Relaxed point defects in Bi3SbTe6 (R-3m)

Each is one defect in a periodic cell, named by the atoms that it adds and removes. Nearby atoms may have rearranged, and its site needn't be the most stable one. Unless it was free, the lattice is the bulk crystal's, which may come from another functional.

One interstitial C atom (Bi18CSb6Te36, charge +3, atomic moments summing to 0.6 μB), loosely relaxed in r2SCAN+rVV10:
61
Lattice="-4.3684 -2.5221 -10.4422 8.7367 5.0441 -10.4422 0 -15.1324 0" pbc="T T T"
Te 4.363 2.508 -20.858
Bi 4.553 -0.159 -18.989
Sb 4.316 -7.579 -18.796
Te 4.358 -10.049 -17.095
Te 2.213 -6.343 -17.085
Te 4.38 -2.552 -17.084
Te 1.879 -13.86 -16.998
Te 0.008 -5.059 -14.252
Te 4.417 2.519 -14.275
Te 2.284 -8.817 -14.242
Te 6.498 -8.819 -14.228
Te 4.365 -5.109 -14.224
Te 2.109 -1.264 -14.176
Te 6.597 -1.25 -14.229
Te -0.017 -12.78 -14.123
Bi 0.098 -7.603 -12.562
Sb 4.404 -7.531 -12.506
Bi -2.175 -3.849 -12.472
Bi 2.201 -3.811 -12.474
Bi 6.526 -3.788 -12.484
Bi 4.394 -0.003 -12.519
Bi 6.591 3.757 -12.501
Bi -2.369 -11.282 -12.396
Bi 2.381 -11.299 -12.442
Sb 0.002 -0.202 -12.398
Te 0.015 -10.122 -10.45
Te 4.369 -10.108 -10.486
Te 8.723 -2.529 -10.457
Te -2.21 -13.9 -10.375
Te -2.163 -6.358 -10.392
Te 2.169 -6.334 -10.434
Te 6.545 -6.313 -10.439
Te -0.009 -2.586 -10.414
Te 4.359 -2.518 -10.446
Te 2.2 1.247 -10.417
Te 6.549 1.24 -10.432
Bi -0.166 -12.759 -8.554
Sb 4.354 2.383 -8.61
Bi -2.175 -8.918 -8.355
Bi 2.211 -8.798 -8.413
Bi 6.543 -8.753 -8.359
Bi 4.357 -5.031 -8.404
Bi 2.139 -1.311 -8.354
Sb 0.035 -5.115 -8.325
Bi -2.195 -1.344 -8.346
Bi 6.51 -1.268 -8.327
Te -2.238 -11.456 -6.679
Te 0.02 -7.561 -6.658
Te -2.136 -3.887 -6.668
Te 4.352 0.053 -6.702
Te 4.357 -7.527 -6.65
Te 2.144 -3.84 -6.635
Te -0.023 -0.015 -6.623
Te 2.522 -11.344 -6.548
C 4.39 -10.892 -5.672
Te -0.025 -10.098 -3.793
Te 2.107 -6.294 -3.751
Te 0.004 -2.581 -3.796
Te 2.247 1.248 -3.701
Bi -0.059 -12.64 -2.084
Sb 0.001 -5.055 -2.122

One interstitial S atom (Bi18SSb6Te36, charge -2), relaxed in r2SCAN+rVV10:
61
Lattice="-4.3684 -2.5221 -10.4422 8.7367 5.0441 -10.4422 0 -15.1324 0" pbc="T T T"
Sb 4.347 -7.36 -18.998
Bi 4.367 0.177 -18.624
S 4.413 2.549 -17.265
Te 4.363 -9.516 -17.208
Te 2.258 -6.269 -17.166
Te 1.705 -14.146 -17.131
Te 4.343 -2.475 -17.013
Te 0.049 -5.068 -14.282
Te -0.014 -12.654 -14.159
Te 6.539 -8.819 -14.245
Te 4.376 -5.131 -14.181
Te 2.137 -1.252 -14.155
Te 6.565 -1.218 -14.151
Te 2.227 -8.838 -14.148
Te 4.311 2.49 -14.044
Sb -0.011 -15.136 -12.484
Bi -2.193 -11.363 -12.453
Bi 6.597 -11.322 -12.46
Sb 4.411 -7.594 -12.488
Bi -0.013 -7.536 -12.468
Bi -2.167 -3.766 -12.55
Bi 2.168 -3.784 -12.452
Bi 6.572 -3.808 -12.469
Bi 2.195 -11.341 -12.351
Bi 4.38 0.007 -12.352
Te 2.029 -13.959 -10.478
Te -2.222 -13.88 -10.467
Te 2.346 -6.409 -10.525
Te 6.617 -6.35 -10.472
Te -2.192 -6.223 -10.473
Te -0.028 -2.551 -10.468
Te -0.053 -10.063 -10.374
Te 4.434 -10.117 -10.398
Te 4.364 -2.579 -10.375
Te 6.56 1.334 -10.398
Sb 0.166 -5.167 -8.557
Bi -0.12 -12.649 -8.383
Bi 2.248 -8.884 -8.378
Bi -2.217 -8.716 -8.403
Bi 4.445 -5.126 -8.401
Bi 2.092 -1.346 -8.387
Bi 6.535 -1.178 -8.377
Sb 4.18 2.411 -8.444
Bi 6.705 -8.915 -8.18
Bi -2.343 -1.352 -8.229
Te -1.693 -4.074 -6.767
Te 2.124 -11.41 -6.682
Te -2.274 -11.266 -6.724
Te 0.067 -7.521 -6.726
Te 2.208 -3.898 -6.724
Te 4.285 -0.022 -6.681
Te 4.395 -7.613 -6.571
Te -0.043 -0.027 -6.593
Te 0.006 -10.031 -3.842
Te -0.001 -2.536 -3.803
Te 2.242 1.293 -3.831
Te 2.112 -6.255 -3.74
Bi 0.022 -12.601 -2.106
Sb -0.003 -4.992 -2.045
Te -0.008 -7.374 -0.082
Te 0.046 0.027 -0.115

One interstitial S atom (Bi18SSb6Te36), relaxed in r2SCAN+rVV10:
61
Lattice="-4.3684 -2.5221 -10.4422 8.7367 5.0441 -10.4422 0 -15.1324 0" pbc="T T T"
Bi 4.582 -0.037 -18.995
Sb 4.401 -7.479 -18.856
S 3.414 1.81 -17.381
Te 4.453 -9.904 -17.195
Te 2.257 -6.312 -17.093
Te 4.34 -2.434 -17.063
Te 1.139 -13.873 -16.746
Te 0.082 -5.058 -14.327
Te 4.402 -12.571 -14.153
Te 2.314 -8.839 -14.218
Te 6.526 -8.808 -14.235
Te 4.409 -5.092 -14.223
Te 2.122 -1.212 -14.207
Te 6.615 -1.188 -14.236
Te -0.101 -12.594 -13.979
Bi 0.098 -7.559 -12.566
Bi -2.092 -3.783 -12.578
Sb 4.434 -7.557 -12.499
Bi 2.246 -3.758 -12.506
Bi 6.59 -3.716 -12.538
Bi 4.396 0.029 -12.475
Bi 6.612 3.797 -12.463
Sb -0.001 -15.127 -12.447
Bi -2.247 -11.285 -12.366
Bi 2.263 -11.319 -12.383
Te -2.08 -6.329 -10.535
Te 2.261 -6.326 -10.484
Te 6.605 -6.275 -10.475
Te 0.016 -2.583 -10.465
Te -4.252 -2.497 -10.539
Te 2.106 1.201 -10.491
Te -2.225 -13.867 -10.436
Te -0.013 -10.06 -10.395
Te 4.429 -10.091 -10.432
Te 4.377 -2.521 -10.445
Te 8.69 -2.426 -10.411
Te 6.564 1.286 -10.434
Bi 6.732 -8.72 -8.513
Sb 4.23 2.424 -8.489
Bi -0.061 -12.642 -8.432
Bi -2.192 -8.785 -8.365
Bi 2.247 -8.803 -8.417
Sb 0.107 -5.077 -8.444
Bi 4.411 -5.063 -8.383
Bi -2.111 -1.261 -8.42
Bi 2.164 -1.32 -8.4
Bi 6.55 -1.234 -8.362
Te -1.977 -3.868 -6.762
Te 2.164 -11.389 -6.735
Te -2.219 -11.341 -6.674
Te 4.475 -7.572 -6.688
Te 0.051 -7.514 -6.677
Te 2.167 -3.846 -6.672
Te 4.303 0.009 -6.709
Te 0.008 -0.011 -6.624
Te 2.243 -13.834 -3.82
Te 0.031 -10.028 -3.836
Te 2.158 -6.284 -3.769
Te 0.017 -2.577 -3.797
Bi 0.034 -12.571 -2.129
Sb 0.058 -5.005 -2.073

One interstitial S atom (Bi18SSb6Te36, charge -1, atomic moments summing to 0.6 μB), relaxed in r2SCAN+rVV10:
61
Lattice="-4.3684 -2.5221 -10.4422 8.7367 5.0441 -10.4422 0 -15.1324 0" pbc="T T T"
Sb 4.375 -7.378 -18.961
Bi 4.38 0.128 -18.709
S 4.27 -12.665 -17.269
Te 4.377 -9.584 -17.187
Te 1.732 0.998 -17.188
Te 2.266 -6.278 -17.146
Te 4.349 -2.468 -17.023
Te 6.532 -8.809 -14.254
Te 0.046 -5.062 -14.275
Te -0.003 -12.668 -14.16
Te 2.237 -8.828 -14.159
Te 4.372 -5.112 -14.186
Te 2.129 -1.234 -14.153
Te 6.575 -1.215 -14.159
Te 4.346 2.508 -14.044
Sb -0.017 -15.138 -12.483
Bi 6.602 -11.319 -12.457
Sb 4.405 -7.57 -12.497
Bi 0.006 -7.542 -12.467
Bi -2.167 -3.776 -12.546
Bi 6.576 -3.79 -12.467
Bi -2.188 -11.363 -12.449
Bi 2.192 -11.337 -12.367
Bi 2.17 -3.781 -12.448
Bi 4.382 0.001 -12.366
Te 2.326 -6.395 -10.51
Te 6.617 -6.334 -10.46
Te -2.177 -6.232 -10.463
Te 2.03 1.172 -10.475
Te -2.221 -13.893 -10.445
Te -0.043 -10.071 -10.37
Te 4.421 -10.109 -10.409
Te 4.361 -2.567 -10.371
Te -0.038 -2.542 -10.445
Te 6.561 1.321 -10.408
Sb 0.166 -5.132 -8.517
Sb 4.176 2.412 -8.521
Bi -0.12 -12.642 -8.357
Bi 2.239 -8.878 -8.372
Bi -2.204 -8.722 -8.386
Bi 4.447 -5.112 -8.383
Bi 2.096 -1.35 -8.357
Bi 6.536 -1.189 -8.372
Bi 6.668 -8.88 -8.265
Bi -2.341 -1.35 -8.254
Te 2.156 -11.424 -6.699
Te -2.265 -11.271 -6.693
Te 0.064 -7.511 -6.707
Te -1.745 -4.027 -6.747
Te 2.209 -3.89 -6.692
Te 4.289 0.014 -6.699
Te 4.403 -7.611 -6.58
Te -0.054 -0.032 -6.578
Te 0.007 -10.037 -3.834
Te 0.005 -2.546 -3.81
Te 2.241 1.293 -3.83
Te 2.126 -6.269 -3.742
Bi 0.014 -12.597 -2.104
Sb 0.013 -5.009 -2.054
Te -0.006 -7.397 -0.069
Te 0.054 0.032 -0.103

One interstitial Fe atom (Bi18FeSb6Te36, charge +2, atomic moments summing to 3.7 μB), relaxed in r2SCAN+rVV10:
61
Lattice="-4.3684 -2.5221 -10.4422 8.7367 5.0441 -10.4422 0 -15.1324 0" pbc="T T T"
Bi 4.411 -0.062 -18.863
Sb 4.341 -7.555 -18.816
Te 2.068 1.194 -17.196
Te 4.339 -10.024 -17.108
Te 2.241 -6.311 -17.132
Te 4.379 -2.531 -17.078
Te 0.004 -5.056 -14.252
Te 4.401 2.541 -14.29
Te -0.005 -12.755 -14.151
Te 2.243 -8.802 -14.216
Te 6.516 -8.769 -14.222
Te 4.349 -5.091 -14.197
Te 6.602 -1.227 -14.219
Te 2.053 -1.191 -14.147
Bi -2.227 -11.355 -12.466
Bi 2.27 -11.336 -12.495
Bi 0.025 -7.587 -12.499
Sb 4.377 -7.535 -12.512
Bi -2.15 -3.849 -12.469
Bi 2.158 -3.816 -12.466
Bi 6.548 -3.751 -12.496
Bi 4.422 0.068 -12.496
Bi 6.591 3.806 -12.533
Sb 0.003 -15.127 -12.26
Te 4.371 -10.073 -10.496
Te 6.567 1.255 -10.497
Te -2.197 -13.865 -10.391
Te 0.014 -10.111 -10.446
Te -2.18 -6.309 -10.445
Te 2.185 -6.305 -10.443
Te 6.55 -6.3 -10.442
Te -0.001 -2.536 -10.392
Te 4.356 -2.499 -10.443
Te 2.185 1.261 -10.443
Sb 4.367 2.519 -8.621
Bi -0.053 -12.678 -8.392
Bi -2.18 -8.857 -8.393
Bi 2.212 -8.793 -8.424
Bi 6.519 -8.759 -8.419
Sb -0.007 -5.075 -8.373
Bi 4.345 -5.023 -8.39
Bi -2.221 -1.282 -8.354
Bi 2.1 -1.273 -8.392
Bi 6.597 -1.254 -8.423
Te -2.233 -11.382 -6.669
Te 2.316 -11.418 -6.739
Te 0.021 -7.519 -6.691
Te -2.145 -3.841 -6.665
Te 2.127 -3.808 -6.67
Te 4.375 0.146 -6.735
Te 4.365 -7.553 -6.636
Te -0.032 -0.018 -6.597
Fe 4.368 2.523 -5.224
Te -0.009 -10.078 -3.811
Te 2.128 -6.298 -3.755
Te 0.03 -2.586 -3.778
Te 2.302 1.329 -3.688
Sb 0.028 -5.055 -2.069
Bi -0.04 -12.547 -2.025
Te 0 -7.566 -0.001
Te 0.001 0 -0.001

One interstitial Fe atom (Bi18FeSb6Te36, charge +4, atomic moments summing to 3.6 μB), relaxed in r2SCAN+rVV10:
61
Lattice="-4.3684 -2.5221 -10.4422 8.7367 5.0441 -10.4422 0 -15.1324 0" pbc="T T T"
Te 4.367 -5.088 -20.843
Sb 4.357 -7.399 -19.023
Bi 4.364 -0.075 -18.923
Te 2.201 -13.859 -17.096
Te 4.36 -10.088 -17.098
Te 2.258 -6.318 -17.128
Te 4.35 -2.513 -17.039
Fe 4.377 -12.602 -16.497
Te -0.008 -5.025 -14.295
Te 0 -12.666 -14.209
Te 2.227 -8.797 -14.237
Te 6.513 -8.798 -14.194
Te 4.363 -5.108 -14.237
Te 2.134 -1.234 -14.211
Te 6.6 -1.24 -14.238
Te 4.365 2.519 -13.978
Sb -0.006 -15.134 -12.561
Sb 4.417 -7.581 -12.574
Bi -2.212 -11.337 -12.516
Bi -0.004 -7.541 -12.549
Bi -2.115 -3.79 -12.481
Bi 2.181 -3.812 -12.516
Bi 6.573 -3.8 -12.55
Bi 2.046 -11.251 -12.414
Bi 4.382 -0.171 -12.417
Bi 6.672 3.853 -12.355
Te 4.351 -10.067 -10.451
Te -2.191 -6.343 -10.465
Te 6.514 -6.292 -10.464
Te 6.562 1.237 -10.453
Te -4.343 -17.638 -10.423
Te -2.18 -13.861 -10.447
Te -0.042 -10.063 -10.44
Te 2.144 -6.283 -10.4
Te 4.371 -2.572 -10.44
Te 0.009 -2.524 -10.448
Te 2.222 1.282 -10.388
Sb 0.136 -5.136 -8.58
Sb 4.222 2.436 -8.599
Bi 6.482 -8.791 -8.48
Bi -0.046 -12.603 -8.366
Bi 2.166 -1.303 -8.371
Bi -2.102 -1.213 -8.431
Bi 2.177 -8.864 -8.341
Bi -2.203 -8.789 -8.313
Bi 4.389 -5.079 -8.311
Bi 6.519 -1.246 -8.343
Te -2.284 -11.391 -6.7
Te 2.252 -11.43 -6.708
Te 0.022 -7.494 -6.685
Te -2.192 -3.787 -6.654
Te 2.095 -3.843 -6.701
Te 4.332 0.097 -6.709
Te 4.364 -7.587 -6.596
Te 0.003 0.002 -6.618
Te 0.014 -10.104 -3.854
Te 2.124 -6.277 -3.794
Te 0.003 -2.571 -3.75
Te 2.262 1.303 -3.751
Sb 0.01 -4.995 -2.131
Bi 0.029 -12.546 -2.039

One interstitial Fe atom (Bi18FeSb6Te36, atomic moments summing to 2.4 μB), loosely relaxed in r2SCAN+rVV10:
61
Lattice="-4.3684 -2.5221 -10.4422 8.7367 5.0441 -10.4422 0 -15.1324 0" pbc="T T T"
Sb 4.36 -7.581 -18.855
Bi 4.361 -0.056 -18.852
Te 4.347 -10.029 -17.127
Te 2.232 -6.321 -17.124
Te 4.367 -2.534 -17.058
Te 2.117 1.222 -17.081
Te -0.003 -12.726 -14.253
Te 0.012 -5.052 -14.27
Te 2.082 -1.205 -14.252
Te 4.396 2.539 -14.276
Te 2.246 -8.803 -14.207
Te 6.514 -8.777 -14.201
Te 4.361 -5.093 -14.214
Te 6.602 -1.222 -14.206
Bi 2.236 -11.356 -12.494
Bi -2.216 -11.336 -12.484
Bi 0.017 -7.577 -12.506
Sb 4.388 -7.57 -12.463
Bi -2.135 -3.796 -12.489
Bi 2.181 -3.816 -12.484
Bi 6.552 -3.765 -12.505
Sb 0.03 0.018 -12.458
Bi 4.387 0.048 -12.495
Bi 6.578 3.798 -12.487
Te 4.36 -10.079 -10.491
Te 6.554 1.25 -10.492
Te -2.184 -13.856 -10.396
Te 0.008 -10.103 -10.446
Te -2.19 -6.29 -10.445
Te 2.184 -6.303 -10.446
Te 6.562 -6.317 -10.445
Te 0.011 -2.53 -10.398
Te 4.361 -2.507 -10.443
Te 2.182 1.26 -10.444
Bi -0.019 -12.656 -8.391
Bi -2.187 -8.845 -8.388
Bi 2.191 -8.79 -8.417
Bi 6.503 -8.804 -8.408
Sb -0.016 -5.044 -8.414
Bi 4.352 -5.038 -8.389
Bi -2.204 -1.273 -8.398
Bi 2.133 -1.256 -8.393
Bi 6.591 -1.272 -8.416
Sb 4.34 2.505 -8.348
Te -2.234 -11.384 -6.679
Te 0.009 -7.516 -6.682
Te -2.146 -3.833 -6.689
Te 2.128 -3.81 -6.679
Te 2.25 -11.374 -6.613
Te 4.355 -7.562 -6.619
Te -0.024 -0.014 -6.608
Te 4.38 0.07 -6.615
Fe 4.369 2.523 -5.273
Te -0.001 -10.074 -3.831
Te 2.137 -6.288 -3.77
Te 0.024 -2.581 -3.76
Te 2.282 1.317 -3.809
Bi 0.015 -12.56 -2.046
Sb 0.005 -5.025 -2.021
Te 0.001 -7.567 -0.003
Te 0.002 0.001 -0.002

One interstitial Fe atom (Bi18FeSb6Te36, charge -2), loosely relaxed in r2SCAN+rVV10:
61
Lattice="-4.3684 -2.5221 -10.4422 8.7367 5.0441 -10.4422 0 -15.1324 0" pbc="T T T"
Te 4.387 2.533 -20.837
Sb 4.342 -7.525 -18.785
Bi 4.357 0.033 -18.769
Te 4.402 -9.998 -17.108
Te 2.167 -6.298 -17.121
Te 4.324 -2.504 -17.048
Te 2.274 1.313 -16.974
Te -0.021 -5.028 -14.252
Te 4.426 2.557 -14.272
Te -0.006 -12.681 -14.182
Te 6.489 -8.792 -14.21
Te 2.237 -8.725 -14.233
Te 4.344 -5.064 -14.196
Te 6.671 -1.266 -14.234
Te 2.119 -1.232 -14.183
Bi -2.193 -11.355 -12.481
Bi 2.224 -11.306 -12.516
Bi 6.575 -11.334 -12.482
Sb 4.383 -7.555 -12.467
Bi 0 -7.539 -12.481
Bi -2.171 -3.793 -12.46
Bi 2.176 -3.787 -12.48
Bi 6.577 -3.797 -12.484
Bi 4.425 0.013 -12.519
Sb -0.017 -0.009 -12.439
Te 2.18 1.258 -10.675
Te 0.009 -10.062 -10.463
Te 4.373 -10.054 -10.476
Te 4.398 -2.525 -10.463
Te 6.584 1.247 -10.478
Te -2.205 -13.888 -10.446
Te -2.191 -6.323 -10.435
Te 2.179 -6.33 -10.422
Te 6.532 -6.304 -10.437
Te -0.026 -2.531 -10.446
Te 8.713 -2.515 -10.422
Bi 0.007 -12.588 -8.476
Bi 2.206 -1.266 -8.476
Sb 4.389 2.533 -8.534
Bi 2.177 -8.918 -8.369
Bi -2.119 -1.223 -8.386
Bi 6.474 -1.224 -8.37
Bi -2.262 -8.862 -8.342
Bi 6.575 -8.853 -8.325
Sb 0.022 -5.085 -8.347
Bi 4.298 -5.094 -8.342
Fe 2.317 1.338 -8.159
Te -0.001 -7.583 -6.682
Te -2.089 -3.797 -6.665
Te 0.125 -15.058 -6.642
Te 2.202 -11.496 -6.626
Te -2.374 -11.337 -6.574
Te 4.362 -7.613 -6.607
Te 2.097 -3.953 -6.575
Te 4.254 0.091 -6.629
Te 0.005 -10.115 -3.813
Te 2.154 -6.317 -3.753
Te -0.002 -2.593 -3.766
Te 2.173 1.252 -3.751
Bi -0.001 -12.595 -2.018
Sb 0.017 -5.036 -2.024

One interstitial Fe atom (Bi18FeSb6Te36, charge -1, atomic moments summing to 2.9 μB), loosely relaxed in r2SCAN+rVV10:
61
Lattice="-4.3684 -2.5221 -10.4422 8.7367 5.0441 -10.4422 0 -15.1324 0" pbc="T T T"
Sb 4.331 -7.575 -18.837
Bi 4.368 -0.05 -18.841
Te 4.346 -10.023 -17.114
Te 2.208 -6.313 -17.096
Te 4.344 -2.539 -17.027
Te 2.162 1.246 -17.03
Te 0.024 -5.053 -14.301
Te 4.41 2.547 -14.269
Te 0.01 -12.8 -14.228
Te 2.249 -8.8 -14.214
Te 6.507 -8.766 -14.218
Te 4.362 -5.082 -14.245
Te 2.023 -1.157 -14.231
Te 6.607 -1.22 -14.215
Bi 2.227 -11.352 -12.499
Bi -2.189 -11.332 -12.506
Bi 6.589 -11.326 -12.484
Bi 0.008 -7.563 -12.532
Sb 4.398 -7.562 -12.453
Bi -2.145 -3.774 -12.531
Bi 2.196 -3.794 -12.507
Bi 6.559 -3.778 -12.529
Bi 4.386 0.038 -12.502
Sb 0.03 0.018 -12.335
Te 4.369 -10.066 -10.503
Te -2.19 -6.282 -10.455
Te 2.184 -6.289 -10.46
Te 6.568 -6.323 -10.453
Te 6.572 1.251 -10.505
Te -2.21 -13.853 -10.377
Te 0.005 -10.101 -10.443
Te 0.004 -2.553 -10.378
Te -4.361 -2.518 -10.436
Te 4.358 -2.513 -10.441
Te 2.177 1.257 -10.439
Bi -0.035 -12.65 -8.393
Bi -2.211 -8.825 -8.378
Bi 2.188 -8.779 -8.439
Bi 6.509 -8.805 -8.394
Sb -0.027 -5.071 -8.395
Bi 4.356 -5.069 -8.373
Bi -2.198 -1.272 -8.396
Bi 2.13 -1.273 -8.395
Bi 6.595 -1.284 -8.44
Sb 4.346 2.508 -8.245
Te -2.252 -11.371 -6.671
Te 0.006 -7.541 -6.658
Te -2.141 -3.839 -6.67
Te 2.127 -3.83 -6.67
Te 2.196 -11.327 -6.606
Te 4.341 -7.579 -6.579
Te -0.019 -0.011 -6.595
Te 4.391 0 -6.609
Fe 4.366 2.521 -5.459
Te 0.003 -10.065 -3.856
Te 2.146 -6.294 -3.805
Te 0.029 -2.591 -3.774
Te 2.34 1.353 -3.847
Bi 0.026 -12.582 -2.086
Sb 0.017 -5.021 -2.011
Te 0.012 -7.574 -0.019

One interstitial Fe atom (Bi18FeSb6Te36, charge +1, atomic moments summing to 2.9 μB), relaxed in r2SCAN+rVV10:
61
Lattice="-4.3684 -2.5221 -10.4422 8.7367 5.0441 -10.4422 0 -15.1324 0" pbc="T T T"
Bi 4.378 -0.054 -18.853
Sb 4.342 -7.571 -18.831
Te 2.056 1.187 -17.17
Te 4.343 -10.029 -17.116
Te 2.234 -6.316 -17.128
Te 4.37 -2.532 -17.072
Te 0.01 -5.05 -14.257
Te 4.389 2.534 -14.292
Te -0.009 -12.772 -14.159
Te 2.241 -8.798 -14.214
Te 6.521 -8.773 -14.213
Te 4.357 -5.091 -14.201
Te 2.038 -1.186 -14.158
Te 6.606 -1.227 -14.216
Bi -2.216 -11.348 -12.476
Bi 2.247 -11.346 -12.506
Bi 6.58 -11.332 -12.52
Bi 0.023 -7.576 -12.496
Sb 4.388 -7.545 -12.499
Bi -2.141 -3.819 -12.478
Bi 2.171 -3.809 -12.476
Bi 6.556 -3.758 -12.494
Bi 4.403 0.053 -12.507
Sb -0.001 -15.131 -12.288
Te 4.367 -10.063 -10.5
Te 6.574 1.248 -10.501
Te -2.203 -13.856 -10.387
Te 0.011 -10.106 -10.445
Te -2.182 -6.306 -10.443
Te 2.185 -6.305 -10.443
Te 6.552 -6.304 -10.443
Te 0.002 -2.546 -10.387
Te 4.36 -2.503 -10.443
Te 2.185 1.262 -10.443
Sb 4.372 2.523 -8.598
Bi -0.033 -12.662 -8.381
Bi -2.186 -8.851 -8.394
Bi 2.2 -8.8 -8.412
Bi 6.511 -8.791 -8.408
Sb -0.018 -5.064 -8.387
Bi 4.346 -5.033 -8.391
Bi -2.211 -1.277 -8.367
Bi 2.122 -1.264 -8.382
Bi 6.586 -1.261 -8.411
Te -2.236 -11.381 -6.673
Te 2.332 -11.423 -6.73
Te 0.013 -7.518 -6.688
Te -2.15 -3.837 -6.673
Te 2.127 -3.811 -6.671
Te 4.378 0.163 -6.729
Te 4.36 -7.559 -6.63
Te -0.02 -0.011 -6.595
Fe 4.369 2.523 -5.223
Te 0 -10.078 -3.817
Te 2.136 -6.294 -3.758
Te 0.026 -2.58 -3.77
Te 2.315 1.336 -3.716
Sb 0.028 -5.038 -2.056
Bi -0.008 -12.555 -2.034
Te 0 -7.566 -0.001
Te 0 0 -0.001

One interstitial Fe atom (Bi18FeSb6Te36, charge +3, atomic moments summing to 4.4 μB), relaxed in r2SCAN+rVV10:
61
Lattice="-4.3684 -2.5221 -10.4422 8.7367 5.0441 -10.4422 0 -15.1324 0" pbc="T T T"
Bi 4.427 -0.064 -18.863
Sb 4.337 -7.544 -18.801
Te 2.052 1.184 -17.19
Te 4.341 -10.023 -17.105
Te 2.236 -6.303 -17.131
Te 4.378 -2.536 -17.082
Te 4.406 2.545 -14.3
Te -0.005 -12.767 -14.155
Te 2.24 -8.8 -14.224
Te 6.515 -8.768 -14.228
Te 0.008 -5.057 -14.246
Te 4.344 -5.083 -14.199
Te 2.042 -1.187 -14.152
Te 6.603 -1.227 -14.227
Bi -2.237 -11.353 -12.452
Bi 2.285 -11.332 -12.499
Bi 0.029 -7.592 -12.5
Sb 4.37 -7.526 -12.528
Bi -2.156 -3.864 -12.467
Bi 2.155 -3.826 -12.451
Bi 6.544 -3.743 -12.497
Bi 4.433 0.079 -12.5
Bi 6.597 3.81 -12.541
Sb 0.005 -15.126 -12.234
Te 4.371 -10.072 -10.497
Te 6.567 1.255 -10.497
Te -2.198 -13.865 -10.391
Te 0.014 -10.112 -10.446
Te -2.183 -6.303 -10.444
Te 2.185 -6.305 -10.443
Te 6.554 -6.305 -10.443
Te -0.001 -2.536 -10.391
Te 4.354 -2.497 -10.442
Te 2.185 1.262 -10.443
Sb 4.366 2.518 -8.652
Bi -0.064 -12.688 -8.387
Bi -2.175 -8.866 -8.391
Bi 2.215 -8.783 -8.436
Bi 6.526 -8.746 -8.42
Sb 0 -5.083 -8.36
Bi 4.34 -5.016 -8.387
Bi 2.085 -1.278 -8.388
Bi 6.607 -1.256 -8.435
Bi -2.228 -1.287 -8.347
Te -2.233 -11.381 -6.66
Te 2.326 -11.423 -6.735
Te 0.026 -7.526 -6.688
Te -2.144 -3.841 -6.66
Te 2.129 -3.809 -6.662
Te 4.375 0.158 -6.732
Te 4.361 -7.553 -6.642
Te -0.037 -0.022 -6.587
Fe 4.369 2.523 -5.223
Te -0.008 -10.073 -3.804
Te 2.134 -6.306 -3.756
Te 0.029 -2.587 -3.781
Te 2.319 1.339 -3.696
Sb 0.033 -5.065 -2.085
Bi -0.057 -12.545 -2.024
Te 0.001 -7.566 -0.001
Te 0.001 0 -0.001
